Relaxed point defects in TiNbTaMo2Tc2 (Pnma)

Each is one defect in a periodic cell, named by the atoms that it adds and removes. Nearby atoms may have rearranged, and its site needn't be the most stable one. Unless it was free, the lattice is the bulk crystal's, which may come from another functional.

One Ti vacancy (Mo32Nb16Ta16Tc32Ti15), relaxed in r2SCAN:
111
Lattice="6.3166 -6.3178 0 12.6333 0 0 25.2666 0 22.1901" pbc="T T T"
Mo 11.847 -3.953 0.747
Mo 5.53 -0.793 0.749
Mo 5.529 -3.952 0.76
Mo 8.688 -3.953 0.76
Mo 15.005 -3.952 0.754
Mo 2.374 -0.795 0.762
Mo 8.689 -0.793 0.752
Mo 11.847 -0.792 0.754
Nb 10.267 -5.527 2.471
Ta 13.425 -5.531 2.47
Nb 16.586 -5.53 2.469
Ta 19.741 -5.531 2.452
Ta 7.108 -2.374 2.469
Nb 10.266 -2.373 2.461
Ta 13.42 -2.374 2.47
Nb 16.579 -2.368 2.462
Tc 8.676 -3.961 4.005
Tc 18.187 -3.975 4.024
Tc 11.84 -3.948 3.991
Tc 15.015 -3.935 3.996
Tc 5.511 -0.803 3.995
Tc 8.693 -0.798 3.992
Tc 11.855 -0.782 4.002
Tc 14.972 -0.763 4.019
Ti 13.418 -5.525 5.541
Ti 19.741 -2.357 5.542
Ti 22.882 -5.554 5.581
Ti 16.568 -5.53 5.556
Tc 19.759 -5.55 5.556
Ti 10.276 -2.383 5.553
Ti 13.445 -2.358 5.56
Ti 16.573 -2.363 5.579
Tc 15.012 -3.957 7.12
Tc 18.175 -3.963 7.098
Tc 21.299 -3.992 7.084
Tc 24.474 -3.945 7.111
Tc 11.887 -0.768 7.081
Tc 18.17 -0.799 7.118
Tc 21.342 -0.813 7.126
Nb 19.781 -5.566 8.599
Ta 22.89 -5.558 8.61
Ta 16.601 -5.529 8.642
Nb 26.063 -5.531 8.642
Nb 13.461 -2.353 8.602
Nb 19.743 -2.387 8.642
Ta 22.915 -2.383 8.641
Ta 16.563 -2.348 8.607
Mo 18.174 -3.957 10.326
Mo 21.33 -3.966 10.335
Mo 24.489 -3.956 10.334
Mo 27.647 -3.946 10.347
Mo 18.161 -0.798 10.343
Mo 24.498 -0.798 10.328
Mo 15.011 -0.795 10.36
Mo 21.33 -0.798 10.351
Mo 19.748 -5.533 11.836
Mo 22.91 -5.534 11.83
Mo 26.065 -5.534 11.837
Mo 29.228 -5.534 11.828
Mo 16.594 -2.378 11.833
Mo 19.749 -2.38 11.834
Mo 22.911 -2.379 11.83
Mo 26.064 -2.378 11.834
Ta 21.328 -3.955 13.551
Nb 24.487 -3.955 13.553
Ta 27.645 -3.958 13.554
Nb 30.804 -3.956 13.551
Nb 18.172 -0.797 13.555
Ta 21.329 -0.797 13.553
Nb 24.486 -0.796 13.551
Ta 27.645 -0.797 13.551
Tc 22.907 -5.535 15.072
Tc 26.064 -5.534 15.074
Tc 29.224 -5.535 15.072
Tc 32.38 -5.534 15.071
Tc 19.747 -2.376 15.074
Tc 22.907 -2.376 15.071
Tc 26.064 -2.376 15.073
Tc 29.224 -2.376 15.071
Ti 24.484 -3.954 16.649
Ti 27.642 -3.953 16.634
Ti 30.801 -3.954 16.649
Ti 33.959 -3.954 16.634
Ti 21.326 -0.795 16.634
Ti 27.643 -0.796 16.635
Ti 24.484 -0.795 16.65
Ti 30.8 -0.795 16.651
Tc 29.22 -5.533 18.21
Tc 32.379 -5.533 18.212
Tc 35.536 -5.533 18.209
Tc 38.696 -5.533 18.211
Tc 26.063 -2.374 18.211
Tc 29.22 -2.374 18.21
Tc 32.379 -2.375 18.211
Tc 35.537 -2.374 18.209
Nb 27.641 -3.954 19.73
Ta 30.799 -3.954 19.734
Nb 33.957 -3.953 19.731
Ta 37.115 -3.953 19.731
Ta 24.482 -0.794 19.732
Nb 27.641 -0.795 19.733
Ta 30.799 -0.794 19.731
Nb 33.957 -0.794 19.729
Mo 29.219 -2.374 21.449
Mo 35.535 -2.373 21.447
Mo 32.377 -5.532 21.454
Mo 35.535 -5.532 21.45
Mo 38.694 -5.532 21.455
Mo 41.852 -5.532 21.451
Mo 32.377 -2.373 21.457
Mo 38.694 -2.373 21.456

One Ta vacancy (Mo32Nb16Ta15Tc32Ti16), relaxed in r2SCAN:
111
Lattice="6.3166 -6.3178 0 12.6333 0 0 25.2666 0 22.1901" pbc="T T T"
Mo 5.521 -3.953 0.746
Mo 11.837 -3.955 0.748
Mo 2.363 -0.795 0.749
Mo 5.521 -0.794 0.749
Mo 11.837 -0.795 0.746
Mo 8.68 -3.953 0.755
Mo 14.996 -3.955 0.751
Mo 8.679 -0.795 0.75
Nb 10.261 -5.53 2.473
Ta 13.416 -5.533 2.469
Nb 16.573 -5.534 2.466
Ta 19.73 -5.529 2.464
Ta 7.102 -2.372 2.466
Nb 10.258 -2.375 2.469
Ta 13.414 -2.377 2.463
Nb 16.578 -2.376 2.466
Tc 8.68 -3.959 4.011
Tc 11.836 -3.954 4
Tc 18.154 -3.951 3.992
Tc 14.997 -3.947 3.997
Tc 5.514 -0.794 4.01
Tc 8.679 -0.796 3.994
Tc 11.843 -0.794 3.994
Tc 14.998 -0.792 3.977
Ti 13.405 -5.526 5.539
Ti 19.748 -5.54 5.544
Ti 19.731 -2.375 5.534
Ti 13.442 -2.347 5.547
Ti 22.87 -5.555 5.599
Ti 16.577 -5.53 5.553
Ti 10.266 -2.388 5.555
Ti 16.566 -2.357 5.566
Tc 14.994 -3.956 7.122
Tc 24.461 -3.967 7.124
Tc 18.167 -3.943 7.115
Tc 11.839 -0.798 7.119
Tc 21.3 -0.809 7.123
Tc 21.351 -3.991 7.154
Tc 18.122 -0.757 7.153
Nb 19.781 -5.572 8.587
Ta 16.588 -5.526 8.639
Tc 22.889 -5.543 8.649
Nb 26.055 -5.534 8.637
Nb 13.433 -2.363 8.59
Nb 19.727 -2.386 8.638
Ta 22.896 -2.373 8.637
Ta 16.546 -2.339 8.595
Mo 18.163 -3.951 10.329
Mo 21.322 -3.973 10.337
Mo 24.45 -3.982 10.308
Mo 27.624 -3.937 10.339
Mo 15.017 -0.777 10.33
Mo 18.141 -0.788 10.332
Mo 21.311 -0.8 10.347
Mo 24.493 -0.805 10.333
Mo 19.739 -5.533 11.818
Mo 22.891 -5.538 11.829
Mo 26.044 -5.534 11.825
Mo 29.214 -5.532 11.824
Mo 16.579 -2.371 11.814
Mo 19.732 -2.38 11.832
Mo 22.896 -2.386 11.819
Mo 26.055 -2.373 11.826
Ta 21.315 -3.954 13.545
Nb 24.474 -3.955 13.537
Ta 27.631 -3.956 13.547
Nb 30.789 -3.956 13.549
Nb 18.158 -0.797 13.547
Ta 21.315 -0.797 13.549
Nb 24.472 -0.797 13.548
Ta 27.629 -0.798 13.537
Tc 22.895 -5.534 15.063
Tc 26.051 -5.533 15.064
Tc 29.211 -5.534 15.065
Tc 32.368 -5.535 15.062
Tc 19.734 -2.376 15.068
Tc 22.896 -2.376 15.062
Tc 26.052 -2.375 15.064
Tc 29.21 -2.375 15.061
Ti 24.472 -3.955 16.641
Ti 27.631 -3.953 16.63
Ti 30.79 -3.954 16.644
Ti 33.949 -3.956 16.63
Ti 21.314 -0.796 16.631
Ti 24.474 -0.796 16.646
Ti 27.631 -0.795 16.628
Ti 30.788 -0.795 16.646
Tc 29.209 -5.533 18.203
Tc 32.369 -5.534 18.204
Tc 35.526 -5.534 18.202
Tc 38.685 -5.533 18.204
Tc 26.052 -2.374 18.204
Tc 29.209 -2.374 18.203
Tc 32.369 -2.375 18.205
Tc 35.526 -2.375 18.203
Nb 27.63 -3.954 19.726
Ta 30.789 -3.954 19.727
Nb 33.947 -3.953 19.727
Ta 37.105 -3.954 19.728
Ta 24.472 -0.795 19.727
Nb 27.63 -0.795 19.727
Ta 30.789 -0.795 19.728
Nb 33.947 -0.795 19.725
Mo 32.367 -5.533 21.449
Mo 35.525 -5.533 21.447
Mo 41.841 -5.534 21.445
Mo 29.209 -2.375 21.443
Mo 35.525 -2.375 21.445
Mo 38.683 -2.375 21.449
Mo 38.684 -5.534 21.45
Mo 32.368 -2.374 21.451

One Nb vacancy (Mo32Nb15Ta16Tc32Ti16), relaxed in r2SCAN:
111
Lattice="6.3166 -6.3178 0 12.6333 0 0 25.2666 0 22.1901" pbc="T T T"
Mo 5.533 -3.954 0.751
Mo 8.692 -3.954 0.757
Mo 11.85 -3.954 0.75
Mo 15.009 -3.954 0.757
Mo 2.376 -0.795 0.758
Mo 5.534 -0.795 0.751
Mo 8.692 -0.795 0.754
Mo 11.85 -0.795 0.752
Nb 10.27 -5.532 2.474
Ta 13.429 -5.533 2.473
Nb 16.587 -5.533 2.475
Ta 19.745 -5.533 2.473
Ta 7.112 -2.374 2.474
Nb 10.27 -2.373 2.472
Ta 13.428 -2.374 2.474
Nb 16.587 -2.374 2.471
Tc 8.691 -3.953 4.004
Tc 11.848 -3.953 3.996
Tc 15.008 -3.951 4
Tc 18.165 -3.953 4.001
Tc 5.53 -0.794 3.998
Tc 8.692 -0.794 3.996
Tc 11.849 -0.794 4.003
Tc 15.008 -0.794 4.003
Ti 13.428 -5.531 5.554
Ti 16.588 -5.533 5.569
Ti 19.738 -5.526 5.554
Ti 22.906 -5.525 5.574
Ti 10.27 -2.373 5.565
Ti 13.421 -2.377 5.559
Ti 16.588 -2.375 5.563
Ti 19.746 -2.373 5.553
Tc 18.182 -3.967 7.144
Tc 21.31 -3.971 7.147
Tc 15.011 -3.936 7.138
Tc 24.479 -3.949 7.131
Tc 11.871 -0.781 7.147
Tc 14.983 -0.771 7.146
Tc 18.15 -0.798 7.136
Tc 21.327 -0.796 7.127
Ta 16.593 -5.529 8.641
Nb 26.051 -5.52 8.64
Nb 19.742 -2.379 8.64
Ta 22.914 -2.383 8.639
Ta 22.862 -5.563 8.668
Mo 19.753 -5.54 8.652
Ta 16.566 -2.351 8.657
Nb 13.463 -2.327 8.672
Mo 18.177 -3.963 10.338
Mo 21.312 -3.978 10.343
Mo 24.481 -3.95 10.349
Mo 24.51 -0.781 10.338
Mo 27.644 -3.951 10.36
Mo 18.165 -0.796 10.353
Mo 21.332 -0.802 10.358
Mo 19.775 -5.561 11.797
Mo 22.889 -5.555 11.801
Mo 26.062 -5.533 11.846
Mo 29.235 -5.53 11.836
Mo 16.567 -2.354 11.796
Mo 19.743 -2.387 11.843
Mo 22.913 -2.382 11.838
Mo 26.085 -2.358 11.813
Ta 21.329 -3.97 13.545
Nb 24.5 -0.799 13.546
Ta 27.645 -0.797 13.544
Nb 24.486 -3.957 13.557
Nb 30.805 -3.958 13.551
Ta 27.647 -3.944 13.552
Nb 18.156 -0.799 13.551
Ta 21.329 -0.799 13.559
Tc 22.905 -5.539 15.066
Tc 26.063 -5.533 15.073
Tc 29.228 -5.533 15.069
Tc 32.384 -5.539 15.066
Tc 19.746 -2.381 15.07
Tc 22.91 -2.38 15.071
Tc 26.067 -2.374 15.067
Tc 29.223 -2.375 15.066
Ti 27.644 -3.958 16.636
Ti 33.961 -3.954 16.635
Ti 21.328 -0.797 16.633
Ti 27.645 -0.797 16.629
Ti 24.486 -3.956 16.653
Ti 30.803 -3.956 16.65
Ti 24.484 -0.797 16.651
Ti 30.805 -0.797 16.652
Tc 29.222 -5.535 18.206
Tc 32.382 -5.535 18.204
Tc 35.539 -5.535 18.204
Tc 38.699 -5.535 18.208
Tc 26.066 -2.376 18.205
Tc 29.222 -2.376 18.203
Tc 32.382 -2.376 18.208
Tc 35.539 -2.376 18.207
Nb 27.643 -3.955 19.731
Ta 30.802 -3.955 19.732
Nb 33.96 -3.955 19.731
Ta 37.118 -3.955 19.733
Ta 24.485 -0.796 19.731
Nb 27.643 -0.796 19.732
Ta 30.801 -0.796 19.732
Nb 33.96 -0.796 19.732
Mo 35.538 -5.534 21.448
Mo 41.855 -5.534 21.449
Mo 29.221 -2.375 21.448
Mo 35.538 -2.375 21.449
Mo 32.38 -5.534 21.455
Mo 38.697 -5.534 21.455
Mo 32.38 -2.375 21.455
Mo 38.697 -2.375 21.454

One Mo vacancy (Mo31Nb16Ta16Tc32Ti16), relaxed in r2SCAN:
111
Lattice="6.3166 -6.3178 0 12.6333 0 0 25.2666 0 22.1901" pbc="T T T"
Mo 5.527 -3.948 0.741
Mo 8.686 -3.949 0.748
Mo 11.844 -3.949 0.742
Mo 15.003 -3.948 0.746
Mo 2.37 -0.79 0.748
Mo 5.527 -0.79 0.742
Mo 8.686 -0.79 0.746
Mo 11.844 -0.79 0.741
Nb 10.265 -5.528 2.463
Ta 13.423 -5.528 2.463
Nb 16.581 -5.528 2.462
Ta 19.74 -5.528 2.463
Ta 7.106 -2.369 2.462
Nb 10.265 -2.37 2.464
Ta 13.423 -2.369 2.462
Nb 16.581 -2.369 2.464
Tc 8.686 -3.949 3.991
Tc 11.843 -3.949 3.989
Tc 15.003 -3.948 3.987
Tc 18.16 -3.948 3.985
Tc 5.526 -0.789 3.989
Tc 8.686 -0.79 3.987
Tc 11.843 -0.79 3.985
Tc 15.003 -0.789 3.991
Ti 13.425 -5.528 5.542
Ti 19.738 -5.528 5.542
Ti 13.423 -2.369 5.542
Ti 19.74 -2.369 5.542
Ti 16.582 -5.528 5.56
Ti 22.898 -5.528 5.564
Ti 10.265 -2.367 5.557
Ti 16.582 -2.371 5.557
Tc 21.32 -3.951 7.127
Tc 24.476 -3.951 7.125
Tc 14.999 -3.945 7.121
Tc 18.164 -3.946 7.12
Tc 11.847 -0.793 7.12
Tc 15.004 -0.787 7.127
Tc 18.16 -0.787 7.125
Tc 21.316 -0.793 7.121
Ta 16.581 -5.528 8.634
Nb 19.755 -5.528 8.643
Ta 22.898 -5.528 8.647
Nb 26.043 -5.528 8.642
Nb 13.423 -2.368 8.637
Ta 16.581 -2.356 8.643
Nb 19.74 -2.37 8.637
Ta 22.898 -2.383 8.643
Mo 18.166 -3.944 10.347
Mo 24.483 -0.795 10.347
Mo 21.34 -3.97 10.394
Mo 24.455 -3.97 10.382
Mo 27.63 -3.943 10.353
Mo 15.024 -0.768 10.394
Mo 18.139 -0.768 10.382
Mo 21.313 -0.795 10.353
Mo 19.741 -5.528 11.841
Mo 26.052 -5.528 11.838
Mo 29.214 -5.528 11.834
Mo 16.58 -2.366 11.834
Mo 19.738 -2.369 11.845
Mo 22.897 -2.372 11.834
Mo 26.055 -2.37 11.845
Ta 21.342 -3.973 13.534
Nb 24.446 -3.978 13.53
Nb 18.13 -0.76 13.53
Ta 27.659 -0.765 13.534
Ta 27.627 -3.942 13.556
Nb 30.8 -3.94 13.556
Ta 21.311 -0.796 13.556
Nb 24.484 -0.798 13.556
Tc 22.899 -5.528 15.071
Tc 26.045 -5.528 15.059
Tc 29.214 -5.528 15.069
Tc 32.381 -5.528 15.06
Tc 19.738 -2.37 15.067
Tc 22.898 -2.379 15.058
Tc 26.055 -2.368 15.067
Tc 29.215 -2.359 15.058
Ti 24.483 -3.943 16.64
Ti 27.635 -3.949 16.627
Ti 30.793 -3.949 16.643
Ti 33.947 -3.943 16.626
Ti 21.319 -0.79 16.627
Ti 24.476 -0.789 16.643
Ti 27.63 -0.795 16.626
Ti 30.8 -0.796 16.64
Tc 29.214 -5.528 18.202
Tc 32.374 -5.528 18.2
Tc 35.531 -5.528 18.202
Tc 38.69 -5.528 18.2
Tc 26.057 -2.369 18.203
Tc 29.214 -2.369 18.198
Tc 32.374 -2.369 18.203
Tc 35.531 -2.37 18.198
Nb 27.636 -3.949 19.723
Ta 30.794 -3.949 19.723
Nb 33.952 -3.949 19.723
Ta 37.111 -3.949 19.724
Ta 24.477 -0.79 19.723
Nb 27.636 -0.79 19.723
Ta 30.794 -0.79 19.724
Nb 33.953 -0.789 19.723
Mo 32.373 -5.528 21.445
Mo 35.531 -5.528 21.44
Mo 38.69 -5.528 21.445
Mo 41.848 -5.528 21.442
Mo 29.214 -2.369 21.44
Mo 32.373 -2.369 21.447
Mo 35.531 -2.369 21.44
Mo 38.69 -2.369 21.447

One Tc vacancy (Mo32Nb16Ta16Tc31Ti16), relaxed in r2SCAN:
111
Lattice="6.3166 -6.3178 0 12.6333 0 0 25.2666 0 22.1901" pbc="T T T"
Mo 5.525 -3.948 0.739
Mo 8.685 -3.948 0.745
Mo 11.843 -3.949 0.739
Mo 15.001 -3.949 0.744
Mo 2.368 -0.79 0.745
Mo 5.526 -0.789 0.739
Mo 8.684 -0.789 0.744
Mo 11.842 -0.79 0.739
Nb 10.264 -5.528 2.462
Ta 13.422 -5.528 2.462
Nb 16.58 -5.528 2.462
Ta 19.739 -5.528 2.46
Ta 7.105 -2.369 2.461
Nb 10.264 -2.369 2.461
Ta 13.422 -2.369 2.461
Nb 16.581 -2.369 2.461
Tc 8.686 -3.949 3.983
Tc 11.842 -3.948 3.981
Tc 15.003 -3.948 3.983
Tc 18.159 -3.949 3.981
Tc 5.526 -0.79 3.981
Tc 8.686 -0.79 3.983
Tc 11.843 -0.79 3.981
Tc 15.002 -0.79 3.983
Ti 13.423 -5.528 5.539
Ti 19.74 -5.528 5.54
Ti 13.423 -2.368 5.54
Ti 19.74 -2.37 5.54
Ti 16.582 -5.528 5.557
Ti 22.897 -5.528 5.556
Ti 10.265 -2.369 5.559
Ti 16.581 -2.369 5.559
Tc 15.002 -3.949 7.118
Tc 18.162 -3.949 7.119
Tc 21.319 -3.949 7.12
Tc 24.479 -3.948 7.116
Tc 11.845 -0.79 7.119
Tc 15.002 -0.79 7.12
Tc 18.162 -0.79 7.116
Tc 21.319 -0.79 7.118
Ta 16.581 -5.528 8.638
Nb 19.741 -5.528 8.639
Ta 22.901 -5.528 8.637
Nb 26.058 -5.528 8.635
Nb 13.425 -2.371 8.637
Ta 16.583 -2.369 8.639
Nb 19.741 -2.368 8.637
Ta 22.899 -2.369 8.639
Mo 18.162 -3.947 10.356
Mo 21.322 -3.947 10.36
Mo 24.478 -3.947 10.352
Mo 27.64 -3.946 10.358
Mo 15.006 -0.791 10.36
Mo 18.161 -0.792 10.352
Mo 21.323 -0.792 10.358
Mo 24.478 -0.791 10.356
Mo 19.743 -5.528 11.837
Mo 22.89 -5.528 11.844
Mo 26.059 -5.528 11.842
Mo 29.228 -5.528 11.846
Mo 16.586 -2.369 11.851
Mo 19.742 -2.38 11.85
Mo 22.902 -2.37 11.851
Mo 26.059 -2.359 11.85
Nb 24.474 -3.942 13.549
Ta 27.645 -3.943 13.549
Nb 18.157 -0.797 13.549
Ta 21.328 -0.795 13.549
Ta 21.3 -3.971 13.587
Nb 30.823 -3.975 13.597
Nb 24.507 -0.763 13.597
Ta 27.617 -0.768 13.587
Tc 22.9 -5.528 15.07
Tc 26.056 -5.528 15.066
Tc 29.216 -5.528 15.072
Tc 19.739 -2.369 15.072
Tc 22.899 -2.37 15.078
Tc 26.056 -2.369 15.072
Tc 29.215 -2.368 15.078
Ti 30.806 -3.963 16.641
Ti 33.935 -3.964 16.617
Ti 27.639 -3.943 16.636
Ti 21.322 -0.796 16.636
Ti 24.49 -0.776 16.641
Ti 27.618 -0.774 16.617
Ti 24.47 -3.945 16.652
Ti 30.787 -0.794 16.652
Tc 29.218 -5.528 18.197
Tc 32.371 -5.528 18.221
Tc 35.522 -5.528 18.195
Tc 38.688 -5.528 18.201
Tc 26.054 -2.363 18.198
Tc 29.211 -2.368 18.2
Tc 32.371 -2.375 18.198
Tc 35.528 -2.37 18.2
Nb 27.632 -3.949 19.724
Ta 30.788 -3.945 19.726
Nb 33.952 -3.946 19.724
Ta 37.109 -3.95 19.724
Ta 24.472 -0.793 19.726
Nb 27.635 -0.792 19.724
Ta 30.792 -0.789 19.724
Nb 33.949 -0.789 19.724
Mo 32.372 -5.528 21.449
Mo 35.53 -5.528 21.439
Mo 38.688 -5.528 21.447
Mo 41.845 -5.528 21.439
Mo 29.212 -2.369 21.439
Mo 32.371 -2.369 21.444
Mo 35.529 -2.37 21.439
Mo 38.688 -2.37 21.444
